Relaxed surfaces of InGa3Sb4 (P-43m)

Miller indices refer to the conventional cell with roughly a = 6.3 Å. A slab's termination, or an adsorbate's site, needn't be the most stable one. Unless it was free, the lattice is the bulk crystal's, which may come from another functional.

A (100) slab with GaIn3Sb6 beyond the crystal's formula (10 Ga, 6 In and 18 Sb atoms), relaxed in r2SCAN+rVV10:
34
Lattice="8.7834 0 0 0 8.7834 0 0 0 29.9698" pbc="T T F"
In 8.728 7.097 8.696
Sb 4.38 8.295 8.871
In 4.36 5.531 9.615
Sb 1.811 4.441 10.188
Sb 6.878 4.431 10.278
Sb 1.989 8.692 10.371
Sb 6.727 8.677 10.45
Ga 2.134 2.252 11.72
Ga 6.554 2.233 11.803
Ga 2.074 6.497 11.917
Ga 6.605 6.493 12.004
Sb 4.31 2.104 13.265
Sb 8.772 2.246 13.329
Sb 4.308 6.598 13.393
Sb 8.771 6.423 13.541
Ga 4.271 8.775 14.899
In 0.004 0.004 14.985
In 4.31 4.31 14.985
Ga 8.775 4.271 15.07
Sb 6.423 8.771 16.429
Sb 6.598 4.308 16.577
Sb 2.246 8.772 16.64
Sb 2.104 4.31 16.705
Ga 6.493 6.605 17.966
Ga 6.497 2.074 18.053
Ga 2.233 6.554 18.167
Ga 2.252 2.134 18.25
Sb 8.677 6.727 19.52
Sb 8.692 1.989 19.599
Sb 4.431 6.878 19.692
Sb 4.441 1.811 19.782
In 5.531 4.36 20.355
Sb 8.295 4.38 21.099
In 7.097 8.728 21.274

A (100) slab with GaIn3Sb6 beyond the crystal's formula (10 Ga, 6 In and 18 Sb atoms), relaxed in r2SCAN+rVV10:
34
Lattice="8.7834 0 0 0 8.7834 0 0 0 29.9698" pbc="T T F"
In 8.727 7.024 8.767
Sb 4.381 8.285 8.892
In 4.359 5.517 9.643
Sb 1.81 4.457 10.176
Sb 6.879 4.449 10.274
Sb 1.99 8.693 10.387
Sb 6.725 8.681 10.467
Ga 2.133 2.272 11.713
Ga 6.555 2.253 11.8
Ga 2.071 6.492 11.927
Ga 6.611 6.491 12.017
Sb 4.309 2.106 13.258
Sb 8.774 2.254 13.326
Sb 4.308 6.6 13.394
Sb 8.774 6.421 13.555
Ga 4.268 8.778 14.89
In 0.012 0.012 14.985
In 4.311 4.311 14.985
Ga 8.778 4.268 15.08
Sb 6.421 8.774 16.415
Sb 6.6 4.308 16.576
Sb 2.254 8.774 16.643
Sb 2.106 4.309 16.712
Ga 6.492 2.071 18.043
Ga 6.491 6.611 17.953
Ga 2.253 6.555 18.17
Ga 2.272 2.133 18.256
Sb 8.681 6.725 19.502
Sb 8.693 1.99 19.583
Sb 4.449 6.879 19.696
Sb 4.457 1.81 19.794
In 5.517 4.359 20.327
Sb 8.285 4.381 21.078
In 7.024 8.727 21.203

A (100) slab with Ga2Sb4 beyond the crystal's formula (14 Ga, 4 In and 20 Sb atoms), relaxed in r2SCAN+rVV10:
38
Lattice="6.2108 0 0 0 12.4216 0 0 0 29.7641" pbc="T T F"
Sb 1.046 5.209 7.153
Sb 5.165 7.212 7.153
Ga 3.105 6.211 8.612
Ga 0.364 3.664 9.142
Ga 5.846 8.757 9.142
Sb 1.742 1.583 9.981
Sb 4.469 10.839 9.981
Sb 4.401 4.577 10.302
Sb 1.81 7.845 10.302
In 0 0 11.539
In 0 6.211 11.744
Ga 2.992 2.964 11.852
Ga 3.219 9.457 11.852
Sb 4.643 1.539 13.351
Sb 1.578 4.592 13.409
Sb 4.633 7.829 13.409
Sb 1.568 10.883 13.351
Ga 3.105 0 14.882
Ga 0 3.053 14.882
Ga 3.105 6.211 14.882
Ga 0 9.368 14.882
Sb 1.568 1.539 16.413
Sb 4.633 4.592 16.355
Sb 1.578 7.829 16.355
Sb 4.643 10.883 16.413
Ga 3.219 2.964 17.912
Ga 2.992 9.457 17.912
In 0 6.211 18.021
In 0 0 18.225
Sb 1.81 4.577 19.462
Sb 4.401 7.845 19.462
Sb 4.469 1.583 19.783
Sb 1.742 10.839 19.783
Ga 5.846 3.664 20.622
Ga 0.364 8.757 20.622
Ga 3.105 6.211 21.152
Sb 5.165 5.209 22.611
Sb 1.046 7.212 22.611

A (100) slab with GaInSb6 beyond the crystal's formula (10 Ga, 4 In and 18 Sb atoms), relaxed in r2SCAN+rVV10:
32
Lattice="6.2108 0 0 0 12.4216 0 0 0 29.9698" pbc="T T F"
Sb 3.735 9.419 8.854
In 5.482 11.656 9.508
Sb 4.501 1.803 10.059
Sb 0.922 5.465 10.142
Sb 1.79 10.787 10.52
Sb 4.969 7.548 10.747
Ga 6.129 3.354 11.609
Ga 3.165 0.317 11.817
Ga 2.851 6.255 11.894
Ga 0.123 9.363 12.128
Sb 1.542 1.859 13.26
Sb 4.498 4.635 13.315
Sb 4.613 11.047 13.355
Sb 1.685 7.911 13.596
In 0 0.264 14.985
Ga 3.105 3.155 14.985
In 0 6.164 14.985
Ga 3.105 9.594 14.985
Sb 4.526 7.911 16.374
Sb 1.598 11.047 16.615
Sb 4.669 1.859 16.71
Sb 1.712 4.635 16.655
Ga 6.088 9.363 17.842
Ga 3.36 6.255 18.076
Ga 3.046 0.317 18.153
Ga 0.082 3.354 18.361
Sb 1.242 7.548 19.223
Sb 4.421 10.787 19.45
Sb 5.288 5.465 19.828
Sb 1.71 1.803 19.911
In 0.729 11.656 20.462
Sb 2.475 9.419 21.116

A (100) slab with Ga8Sb10 beyond the crystal's formula (14 Ga, 2 In and 18 Sb atoms), relaxed in r2SCAN+rVV10:
34
Lattice="8.7834 0 0 0 8.7834 0 0 0 29.9698" pbc="T T F"
Sb 4.476 5.132 8.79
Ga 4.432 7.627 9.74
Ga 0.021 6.562 9.887
Sb 2.075 8.654 10.158
Sb 2.132 4.503 10.268
Sb 6.765 8.645 10.3
Sb 6.712 4.523 10.431
Ga 2.244 2.147 11.663
Ga 6.591 2.15 11.79
Ga 2.25 6.587 11.959
Ga 6.541 6.606 12.106
Sb 0.073 2.302 13.226
Sb 4.365 2.087 13.294
Sb 0.05 6.554 13.474
Sb 4.34 6.698 13.558
Ga 0.091 4.352 14.925
In 0.117 0.117 14.985
Ga 4.352 0.091 15.045
In 4.31 4.31 14.985
Sb 6.698 4.34 16.412
Sb 6.554 0.05 16.496
Sb 2.302 0.073 16.744
Sb 2.087 4.365 16.676
Ga 6.606 6.541 17.864
Ga 6.587 2.25 18.011
Ga 2.15 6.591 18.179
Ga 2.147 2.244 18.307
Sb 4.523 6.712 19.539
Sb 4.503 2.132 19.702
Sb 8.645 6.765 19.67
Sb 8.654 2.075 19.811
Ga 6.562 0.021 20.083
Ga 7.627 4.432 20.23
Sb 5.132 4.476 21.18

A (100) slab with Ga8Sb10 beyond the crystal's formula (14 Ga, 2 In and 18 Sb atoms), relaxed in r2SCAN+rVV10:
34
Lattice="8.7834 0 0 0 8.7834 0 0 0 29.9698" pbc="T T F"
Sb 4.478 5.159 8.798
Ga 0.025 6.456 9.651
Ga 4.434 7.666 9.745
Sb 2.049 8.64 10.158
Sb 2.153 4.503 10.291
Sb 6.794 8.637 10.294
Sb 6.698 4.524 10.449
Ga 2.237 2.13 11.656
Ga 6.592 2.134 11.779
Ga 2.224 6.598 11.957
Ga 6.575 6.622 12.099
Sb 0.071 2.316 13.225
Sb 4.362 2.093 13.284
Sb 0.058 6.558 13.497
Sb 4.345 6.693 13.53
Ga 0.083 4.358 14.947
In 0.132 0.132 14.985
Ga 4.358 0.083 15.023
In 4.318 4.318 14.985
Sb 6.693 4.345 16.44
Sb 6.558 0.058 16.473
Sb 2.316 0.071 16.744
Sb 2.093 4.362 16.686
Ga 6.622 6.575 17.871
Ga 6.598 2.224 18.013
Ga 2.134 6.592 18.191
Ga 2.13 2.237 18.314
Sb 4.524 6.698 19.521
Sb 4.503 2.153 19.679
Sb 8.637 6.794 19.676
Sb 8.64 2.049 19.812
Ga 7.666 4.434 20.225
Ga 6.456 0.025 20.319
Sb 5.159 4.478 21.171

A (100) slab with Ga2In2Sb2 beyond the crystal's formula (5 Ga, 3 In and 6 Sb atoms), relaxed in r2SCAN+rVV10:
14
Lattice="6.2108 0 0 0 6.2108 0 0 0 26.7616" pbc="T T F"
Sb 1.393 1.25 8.504
In 5.62 5.485 9.288
Ga 3.122 0.136 10.19
Ga 0.279 2.995 10.181
Sb 4.737 1.685 11.724
Sb 1.816 4.599 11.752
In 0.122 0 13.381
Ga 3.243 3.105 13.381
Sb 1.816 1.611 15.009
Sb 4.737 4.525 15.037
Ga 0.279 3.216 16.58
Ga 3.122 6.075 16.571
In 5.62 0.725 17.473
Sb 1.393 4.96 18.257

A (100) slab with In2Sb6 beyond the crystal's formula (12 Ga, 6 In and 22 Sb atoms), relaxed in r2SCAN+rVV10:
40
Lattice="6.2108 0 0 0 12.4216 0 0 0 29.9698" pbc="T T F"
Sb 1.38 2.413 6.999
Sb 5.393 4.335 7.134
Sb 2.62 8.576 8.584
Ga 3.36 3.29 8.724
In 0.453 6.359 8.813
In 0.539 0.532 8.864
Sb 4.551 1.463 10.318
Sb 1.502 10.638 10.251
Sb 4.584 7.526 10.399
Sb 1.74 4.531 10.493
Ga 0.006 2.972 11.821
Ga 6.074 9.222 11.828
Ga 3.117 12.195 11.811
Ga 3.151 6.023 12.061
Sb 1.614 1.426 13.3
Sb 1.59 7.752 13.338
Sb 4.589 10.702 13.411
Sb 4.672 4.416 13.47
Ga 3.105 2.88 14.985
In 0 6.154 14.985
Ga 3.105 9.188 14.985
In 0 12.337 14.985
Sb 1.539 4.416 16.499
Sb 4.621 7.752 16.632
Sb 1.621 10.702 16.558
Sb 4.596 1.426 16.67
Ga 3.059 6.023 17.909
Ga 6.205 2.972 18.148
Ga 0.137 9.222 18.142
Ga 3.094 12.195 18.159
Sb 4.47 4.531 19.477
Sb 1.626 7.526 19.571
Sb 1.66 1.463 19.652
Sb 4.709 10.638 19.719
In 5.672 0.532 21.106
Ga 2.851 3.29 21.246
In 5.758 6.359 21.157
Sb 3.591 8.576 21.386
Sb 0.818 4.335 22.835
Sb 4.831 2.413 22.971

A (100) slab with GaIn3 beyond the crystal's formula (10 Ga, 6 In and 12 Sb atoms), relaxed in r2SCAN+rVV10:
28
Lattice="8.7834 0 0 0 8.7834 0 0 0 26.7616" pbc="T T F"
Sb 1.854 0.006 8.647
Sb 2.537 4.386 8.647
In 7.867 0.017 9.207
In 5.308 4.375 9.207
Ga 2.196 2.196 10.181
Ga 6.588 2.196 10.206
Ga 2.196 6.588 10.165
Ga 6.588 6.588 10.166
Sb 8.779 6.503 11.743
Sb 4.396 6.672 11.743
Sb 4.397 2.022 11.767
Sb 8.778 2.37 11.767
In 0.044 0.044 13.381
In 4.348 4.348 13.381
Ga 8.712 4.463 13.381
Ga 4.463 8.712 13.381
Sb 2.022 4.397 14.994
Sb 6.672 4.396 15.019
Sb 2.37 8.778 14.994
Sb 6.503 8.779 15.019
Ga 2.196 2.196 16.58
Ga 6.588 2.196 16.597
Ga 2.196 6.588 16.556
Ga 6.588 6.588 16.596
In 4.375 5.308 17.555
In 0.017 7.867 17.555
Sb 0.006 1.854 18.114
Sb 4.386 2.537 18.114

A (100) slab with Ga6Sb10 beyond the crystal's formula (12 Ga, 2 In and 18 Sb atoms), relaxed in r2SCAN+rVV10:
32
Lattice="8.7834 0 0 0 8.7834 0 0 0 29.9698" pbc="T T F"
Sb 4.483 5.248 8.95
Ga 4.461 7.798 9.839
Sb 2.019 0.018 10.222
Sb 6.904 0.017 10.257
Sb 2.097 4.518 10.343
Sb 6.775 4.53 10.466
Ga 2.318 2.22 11.719
Ga 6.62 2.185 11.797
Ga 2.206 6.692 11.88
Ga 6.746 6.739 11.962
Sb 4.437 2.166 13.34
Sb 0.103 2.421 13.271
Sb 4.444 6.726 13.387
Sb 0.11 6.634 13.525
Ga 4.446 0.077 14.969
In 0.217 0.217 14.985
Ga 0.077 4.446 15
In 4.433 4.433 14.985
Sb 6.634 0.11 16.445
Sb 2.166 4.437 16.629
Sb 6.726 4.444 16.583
Sb 2.421 0.103 16.699
Ga 6.739 6.746 18.008
Ga 6.692 2.206 18.09
Ga 2.185 6.62 18.173
Ga 2.22 2.318 18.251
Sb 4.53 6.775 19.504
Sb 4.518 2.097 19.626
Sb 0.018 2.019 19.747
Sb 0.017 6.904 19.713
Ga 7.798 4.461 20.131
Sb 5.248 4.483 21.02

A (100) slab with Ga6Sb10 beyond the crystal's formula (12 Ga, 2 In and 18 Sb atoms), relaxed in r2SCAN+rVV10:
32
Lattice="8.7834 0 0 0 8.7834 0 0 0 29.9698" pbc="T T F"
Sb 4.477 5.283 9.088
Ga 4.465 7.867 9.884
Sb 2.007 0.017 10.223
Sb 6.921 0.02 10.251
Sb 2.076 4.502 10.376
Sb 6.809 4.514 10.473
Ga 2.319 2.198 11.74
Ga 6.613 2.172 11.803
Ga 2.21 6.705 11.892
Ga 6.734 6.744 11.958
Sb 0.095 2.409 13.278
Sb 4.441 2.169 13.35
Sb 4.447 6.728 13.392
Sb 0.102 6.618 13.521
Ga 4.433 0.074 14.972
In 0.201 0.201 14.985
Ga 0.074 4.433 14.998
In 4.436 4.436 14.985
Sb 6.618 0.102 16.448
Sb 2.169 4.441 16.62
Sb 6.728 4.447 16.577
Sb 2.409 0.095 16.692
Ga 6.744 6.734 18.012
Ga 6.705 2.21 18.078
Ga 2.198 2.319 18.23
Ga 2.172 6.613 18.167
Sb 4.514 6.809 19.496
Sb 4.502 2.076 19.594
Sb 0.017 2.007 19.747
Sb 0.02 6.921 19.719
Ga 7.867 4.465 20.086
Sb 5.283 4.477 20.881

A (100) slab with GaInSb4 beyond the crystal's formula (4 Ga, 2 In and 8 Sb atoms), relaxed in r2SCAN+rVV10:
14
Lattice="6.2108 0 0 0 6.2108 0 0 0 23.759" pbc="T T F"
Sb 1.122 4.138 7.059
Sb 5.124 2.336 7.38
In 0.041 0.043 8.634
Ga 2.969 3.255 8.806
Sb 1.654 1.575 10.389
Sb 4.62 4.695 10.359
Ga 3.101 0 11.88
Ga 6.208 3.105 11.88
Sb 4.62 1.516 13.4
Sb 1.654 4.636 13.37
Ga 2.969 2.956 14.953
In 0.041 6.167 15.125
Sb 5.124 3.875 16.379
Sb 1.122 2.072 16.7

A (100) slab with Ga3In3 beyond the crystal's formula (12 Ga, 6 In and 12 Sb atoms), relaxed in r2SCAN+rVV10:
30
Lattice="8.7834 0 0 0 8.7834 0 0 0 26.7616" pbc="T T F"
Sb 2.723 8.688 8.539
Sb 2.524 4.301 8.64
In 8.327 8.715 8.859
In 5.237 4.308 9.342
Ga 5.248 8.698 9.438
Ga 2.273 2.071 10.136
Ga 2.265 6.525 10.14
Ga 6.393 2.043 10.213
Ga 6.399 6.571 10.205
Sb 8.711 2.094 11.559
Sb 8.709 6.505 11.568
Sb 4.277 1.918 11.947
Sb 4.275 6.689 11.944
Ga 8.685 4.298 13.072
In 4.31 4.31 13.381
In 8.692 8.692 13.381
Ga 4.298 8.685 13.69
Sb 1.918 4.277 14.814
Sb 6.689 4.275 14.818
Sb 2.094 8.711 15.203
Sb 6.505 8.709 15.193
Ga 2.043 6.393 16.549
Ga 2.071 2.273 16.626
Ga 6.525 2.265 16.621
Ga 6.571 6.399 16.557
Ga 8.698 5.248 17.323
In 4.308 5.237 17.42
In 8.715 8.327 17.903
Sb 4.301 2.524 18.122
Sb 8.688 2.723 18.223

A (100) slab with Ga4Sb4 beyond the crystal's formula (7 Ga, 1 In and 8 Sb atoms), relaxed in r2SCAN+rVV10:
16
Lattice="6.2108 0 0 0 6.2108 0 0 0 26.7616" pbc="T T F"
Sb 1.325 1.325 8.625
Ga 3.105 3.105 8.559
Sb 4.886 4.886 8.625
Ga 3.105 0 10.245
Ga 0 3.105 10.245
Sb 4.597 1.614 11.778
Sb 1.614 4.597 11.778
In 0 0 13.381
Ga 3.105 3.105 13.381
Sb 1.614 1.614 14.984
Sb 4.597 4.597 14.984
Ga 3.105 0 16.516
Ga 0 3.105 16.516
Sb 4.886 1.325 18.137
Sb 1.325 4.886 18.137
Ga 3.105 3.105 18.203

A (210) slab (24 Ga, 8 In and 32 Sb atoms), relaxed in r2SCAN+rVV10 with the first 20 atoms held:
64
Lattice="12.4216 0 0 0 13.8877 0 0 0 25.4502" pbc="T T F"
Ga 3.105 5.555 11.336
Ga 9.316 5.555 11.336
Ga 0 12.499 11.336
Ga 6.211 12.499 11.336
Sb 4.607 0.625 12.008
Sb 10.817 0.625 12.008
Sb 1.604 7.615 12.1
Sb 7.815 7.615 12.1
In 0 2.778 12.725
In 6.211 2.778 12.725
Ga 3.105 9.721 12.725
Ga 9.316 9.721 12.725
Sb 4.607 4.93 13.442
Sb 10.817 4.93 13.442
Sb 1.604 11.828 13.35
Sb 7.815 11.828 13.35
Ga 3.105 0 14.114
Ga 9.316 0 14.114
Ga 0 6.944 14.114
Ga 6.211 6.944 14.114
Sb 8.366 9.086 7.437
Sb 1.38 9.163 7.629
Sb 10.507 2.088 7.739
Sb 5.244 1.24 7.932
In 11.207 13.23 7.925
Ga 3.092 7.418 8.255
Ga 9.364 11.244 8.446
Ga 5.904 3.542 8.954
Sb 10.507 6.143 8.998
Ga 11.894 3.879 9.09
Ga 2.721 10.889 9.108
Sb 7.407 13.415 9.145
Sb 1.46 13.191 9.175
Sb 4.961 6.071 9.376
In 6.76 8.517 9.627
Ga 3.265 1.258 9.824
Ga 9.224 1.323 9.945
In 12.23 8.166 9.949
Sb 1.718 3.423 10.457
Sb 7.885 3.491 10.646
Sb 4.746 10.339 10.664
Sb 10.769 10.52 10.661
Sb 1.674 2.064 14.804
Sb 4.558 8.923 14.79
Sb 10.957 9.104 14.786
Sb 7.929 2.132 14.993
Ga 3.013 4.232 15.505
In 6.019 11.277 15.501
Ga 9.476 4.297 15.626
In 0.549 10.926 15.823
Sb 11.172 13.372 16.075
Sb 1.196 6.027 16.305
Sb 7.671 6.252 16.275
Ga 8.932 8.554 16.342
Ga 5.683 1.676 16.361
Ga 12.115 2.013 16.496
Sb 4.297 13.3 16.452
Ga 3.153 8.199 17.004
Ga 9.303 12.025 17.195
Sb 11.455 4.315 17.518
In 4.996 6.213 17.525
Sb 4.296 3.467 17.711
Sb 7.59 10.28 17.821
Sb 2.155 10.357 18.013

A (110) slab (15 Ga, 5 In and 20 Sb atoms), relaxed in r2SCAN+rVV10 with the first 16 atoms held:
40
Lattice="6.2108 0 0 0 8.7834 0 0 0 34.1753" pbc="T T F"
Ga 0 0 13.83
Sb 4.607 2.123 13.83
In 0 4.392 13.83
Sb 4.607 6.66 13.83
Sb 1.604 0 15.953
Ga 3.105 2.196 16.026
Ga 3.105 6.588 16.026
Sb 1.604 4.392 16.099
In 0 0 18.222
Sb 4.607 2.269 18.222
Ga 0 4.392 18.222
Sb 4.607 6.515 18.222
Sb 1.604 4.392 20.345
Ga 3.105 2.196 20.418
Ga 3.105 6.588 20.418
Sb 1.604 0 20.49
Sb 1.563 0 6.837
Sb 1.29 4.392 7.034
Ga 2.646 2.232 7.762
Ga 2.646 6.551 7.762
In 0.048 0 9.238
Ga 0.018 4.392 9.39
Sb 4.627 2.269 9.491
Sb 4.627 6.514 9.491
Sb 1.608 4.392 11.545
Sb 1.544 0 11.645
Ga 3.084 2.171 11.665
Ga 3.084 6.612 11.665
Ga 6.205 0 22.604
Sb 4.592 2.119 22.626
In 6.201 4.392 22.608
Sb 4.592 6.664 22.626
Sb 1.613 0 24.738
Ga 3.144 2.179 24.876
Sb 1.647 4.392 24.866
Ga 3.144 6.604 24.876
Ga 5.769 4.392 26.448
In 5.745 0 26.566
Sb 4.377 2.317 27.243
Sb 4.377 6.466 27.243

A (100) slab with N added as an adsorbate (6 Ga, 2 In, 1 N and 8 Sb atoms, net moment 1 μB), relaxed in RPBE with the first 11 atoms held:
17
Lattice="6.3951 0 0 0 6.3951 0 0 0 27.1302" pbc="T T F"
Ga 3.198 0 7.3
Sb 4.889 1.92 7.354
Sb 1.506 4.475 7.354
In 0 0 9.037
Ga 3.198 3.198 9.166
Sb 1.638 1.633 10.77
Sb 4.757 4.762 10.77
Ga 3.198 0 12.32
Ga 0 3.198 12.311
Sb 4.762 1.638 13.86
Sb 1.633 4.757 13.86
N 4.345 2.8 15.463
In 0.038 0.032 15.652
Ga 2.711 3.598 16.06
Ga 5.584 3.286 16.864
Sb 4.242 5.489 17.497
Sb 1.27 1.857 17.572

A (100) slab with N added as an adsorbate (6 Ga, 2 In, 1 N and 8 Sb atoms, net moment 0.4 μB), relaxed in RPBE with the first 11 atoms held:
17
Lattice="6.3951 0 0 0 6.3951 0 0 0 27.1302" pbc="T T F"
Ga 3.198 0 7.3
Sb 4.889 1.92 7.354
Sb 1.506 4.475 7.354
In 0 0 9.037
Ga 3.198 3.198 9.166
Sb 1.638 1.633 10.77
Sb 4.757 4.762 10.77
Ga 3.198 0 12.32
Ga 0 3.198 12.311
Sb 4.762 1.638 13.86
Sb 1.633 4.757 13.86
Ga 3.225 3.213 15.458
N 0.468 5.173 15.456
In 5.933 0.536 16.229
Ga 0.086 3.89 16.827
Sb 1.794 2.033 17.512
Sb 4.106 4.875 17.516

A (100) slab with N added as an adsorbate (6 Ga, 2 In, 1 N and 8 Sb atoms, net moment 0.3 μB), relaxed in RPBE with the first 11 atoms held:
17
Lattice="6.3951 0 0 0 6.3951 0 0 0 27.1302" pbc="T T F"
Ga 3.198 0 7.3
Sb 4.889 1.92 7.354
Sb 1.506 4.475 7.354
In 0 0 9.037
Ga 3.198 3.198 9.166
Sb 1.638 1.633 10.77
Sb 4.757 4.762 10.77
Ga 3.198 0 12.32
Ga 0 3.198 12.311
Sb 4.762 1.638 13.86
Sb 1.633 4.757 13.86
Ga 3.247 3.238 15.456
In 6.263 6.264 15.591
Sb 1.914 1.412 17.015
Sb 4.181 5.101 17.307
Ga 6.021 3.454 18.096
N 1.12 2.558 18.46

A (100) slab with N added as an adsorbate (6 Ga, 2 In, 1 N and 8 Sb atoms, net moment 1 μB), relaxed in RPBE with the first 11 atoms held:
17
Lattice="6.3951 0 0 0 6.3951 0 0 0 27.1302" pbc="T T F"
Ga 3.198 0 7.3
Sb 4.889 1.92 7.354
Sb 1.506 4.475 7.354
In 0 0 9.037
Ga 3.198 3.198 9.166
Sb 1.638 1.633 10.77
Sb 4.757 4.762 10.77
Ga 3.198 0 12.32
Ga 0 3.198 12.311
Sb 4.762 1.638 13.86
Sb 1.633 4.757 13.86
Ga 3.205 3.178 15.421
In 0.278 0.331 15.635
N 4.566 4.148 16.357
Ga 6.349 3.804 16.843
Sb 1.823 2.006 17.4
Sb 4.583 5.87 17.553

A (100) slab (6 Ga, 2 In and 8 Sb atoms), relaxed in RPBE with the first 11 atoms held:
16
Lattice="6.3951 0 0 0 6.3951 0 0 0 27.1302" pbc="T T F"
Ga 3.198 0 7.3
Sb 4.889 1.92 7.354
Sb 1.506 4.475 7.354
In 0 0 9.037
Ga 3.198 3.198 9.166
Sb 1.638 1.633 10.77
Sb 4.757 4.762 10.77
Ga 3.198 0 12.32
Ga 0 3.198 12.311
Sb 4.762 1.638 13.86
Sb 1.633 4.757 13.86
Ga 3.191 3.196 15.454
In 0.005 0.005 15.598
Sb 1.909 1.527 17.285
Ga 6.381 3.209 17.319
Sb 4.461 4.89 17.257

A (320) slab (36 Ga, 12 In and 48 Sb atoms), relaxed in r2SCAN+rVV10:
96
Lattice="12.4216 0 0 0 22.3933 0 0 0 24.6754" pbc="T T F"
Sb 10.584 2.227 7.488
Sb 1.23 13.384 7.49
Sb 8.403 12.851 7.853
Sb 5.377 1.376 7.961
Sb 10.954 6.531 8.003
Sb 1.679 17.646 8.026
Sb 8.001 17.76 8.008
Sb 4.479 6.006 8.129
Ga 2.087 10.947 8.123
In 11.34 21.939 8.094
Ga 12.108 4.153 8.479
Ga 2.758 15.261 8.501
In 0.183 8.888 8.613
Ga 9.049 15.355 8.632
Ga 5.952 3.857 8.714
Ga 9.428 20.017 8.798
Sb 10.522 11.149 9.123
In 5.838 8.199 9.176
Sb 4.614 10.748 9.2
Sb 7.521 22.214 9.323
Sb 1.562 21.851 9.384
Ga 2.816 19.513 9.459
Ga 3.383 1.467 9.823
Ga 9.317 1.756 9.797
Ga 6.457 12.769 9.752
Ga 12.345 12.97 9.801
Sb 1.819 3.721 9.989
Sb 4.867 14.943 10.032
Sb 8.053 4.032 10.231
Ga 9.607 6.238 10.309
Sb 10.946 15.12 10.408
In 6.503 17.273 10.393
In 0.082 17.438 10.373
Ga 3.166 5.992 10.487
Sb 1.623 8.166 11.004
Sb 7.966 8.247 10.989
Sb 10.815 19.563 11.1
Sb 4.796 19.413 11.191
Ga 3.179 10.295 11.43
Ga 9.404 10.505 11.417
Ga 0.099 21.552 11.622
Ga 6.295 21.621 11.581
Sb 1.628 12.452 11.816
Sb 10.819 1.192 11.952
Sb 7.842 12.519 12.048
Sb 4.696 1.222 12.134
Ga 3.196 14.593 12.134
In 0.13 3.366 12.239
In 6.341 3.524 12.436
Sb 10.906 5.668 12.541
Ga 9.407 14.691 12.542
Sb 1.631 16.765 12.628
Sb 4.609 5.698 12.724
Sb 7.839 16.832 12.859
Ga 0.084 7.662 13.095
Ga 6.31 7.732 13.053
Ga 9.389 18.989 13.246
Ga 3.193 18.778 13.258
Sb 11.007 9.871 13.484
Sb 4.604 9.72 13.575
Sb 1.755 21.036 13.686
Sb 7.834 21.117 13.671
Ga 9.377 0.898 14.188
In 6.292 11.845 14.303
In 0.292 12.011 14.282
Sb 4.736 14.163 14.268
Ga 3.397 0.652 14.367
Sb 1.842 2.859 14.444
Sb 11.078 14.341 14.643
Sb 8.03 3.169 14.686
Ga 3.106 5.135 14.878
Ga 9.594 5.423 14.853
Ga 6.134 16.314 14.874
Ga 0.246 16.515 14.923
Ga 9.027 9.77 15.217
Sb 7.773 7.432 15.291
Sb 1.311 7.069 15.352
Sb 10.825 18.535 15.476
In 12.049 21.085 15.5
Sb 4.312 18.135 15.553
Ga 3.217 9.266 15.877
Ga 12.163 3.033 15.961
Ga 2.838 13.929 16.043
In 6.394 20.396 16.063
Ga 5.897 2.737 16.196
Ga 8.968 14.023 16.175
Sb 10.69 0.885 16.547
In 5.129 7.345 16.582
Sb 7.889 11.637 16.65
Ga 8.298 18.337 16.552
Sb 4.743 0.36 16.672
Sb 11.588 5.514 16.714
Sb 1.791 11.523 16.667
Sb 2.192 16.432 16.822
Sb 4.373 4.663 17.187
Sb 7.441 15.9 17.185

A (320) slab (18 Ga, 6 In and 24 Sb atoms), relaxed in r2SCAN+rVV10 with the first 20 atoms held:
48
Lattice="6.2108 0 0 0 22.3933 0 0 0 26.3979" pbc="T T F"
Sb 4.607 18.446 11.032
Ga 3.105 9.474 11.476
In 0 20.671 11.476
Sb 4.607 0.502 11.921
Sb 1.604 11.613 11.978
Ga 0 2.584 12.338
Ga 3.105 13.78 12.338
Sb 1.604 15.948 12.697
Sb 4.607 4.666 12.754
In 0 6.89 13.199
Ga 3.105 18.087 13.199
Sb 4.607 9.115 13.644
Sb 1.604 20.226 13.701
Ga 3.105 0 14.06
Ga 0 11.197 14.06
Sb 1.604 2.167 14.42
Sb 4.607 13.279 14.477
Ga 3.105 4.306 14.922
In 0 15.503 14.922
Sb 4.607 17.728 15.366
Sb 4.347 1.224 7.414
Sb 4.341 5.794 8.238
Ga 0.04 22.25 8.363
In 5.73 3.425 8.508
Sb 4.323 9.832 9.099
Sb 1.888 20.818 9.286
Ga 5.747 7.669 9.43
Ga 3.058 0.806 9.782
Sb 4.3 14.345 9.989
In 5.704 11.963 10.218
Sb 1.627 3 10.261
Ga 3.165 5.172 10.567
Sb 1.62 7.323 10.965
Ga 5.749 16.156 11.157
Ga 2.59 8.692 15.29
Sb 1.471 6.342 15.597
Ga 0.04 19.778 15.817
Ga 2.59 12.937 16.117
Sb 4.653 21.891 16.163
Sb 1.245 10.687 16.386
In 6.178 1.817 16.701
Ga 2.633 17.234 17
Sb 4.765 4.292 17.083
Sb 1.423 14.939 17.355
Ga 2.631 21.389 17.761
Ga 3.14 2.62 18.031
Sb 1.269 19.195 18.132
Sb 1.485 1.004 19.056

A (210) slab (12 Ga, 4 In and 16 Sb atoms), relaxed in r2SCAN+rVV10 with the first 13 atoms held:
32
Lattice="6.2108 0 0 0 13.8877 0 0 0 26.1216" pbc="T T F"
Sb 1.604 7.615 10.711
In 0 2.778 11.336
Ga 3.105 9.721 11.336
Sb 1.604 11.828 11.962
Sb 4.607 4.93 12.054
Ga 3.105 0 12.725
Ga 0 6.944 12.725
Sb 4.607 8.958 13.396
Sb 1.604 2.06 13.488
Ga 3.105 4.166 14.114
In 0 11.11 14.114
Sb 1.604 6.272 14.739
Sb 4.607 13.262 14.831
Sb 1.232 13.35 7.712
Ga 2.997 11.68 8.42
Sb 1.446 3.65 8.914
Ga 2.612 1.321 9.057
In 5.31 6.952 9.188
Sb 4.821 10.13 9.246
Ga 6.177 12.407 9.948
Ga 2.954 5.438 10.118
Sb 4.597 0.589 10.588
Ga 3.177 8.257 15.543
Ga 6.181 1.418 15.568
Sb 1.814 10.406 16.169
Sb 4.381 3.28 16.296
In 5.72 5.715 16.529
Ga 3.059 12.67 16.932
Ga 5.846 10.089 17.57
Sb 1.054 0.362 17.789
Sb 4.462 7.845 17.835
Sb 5.167 12.371 18.642
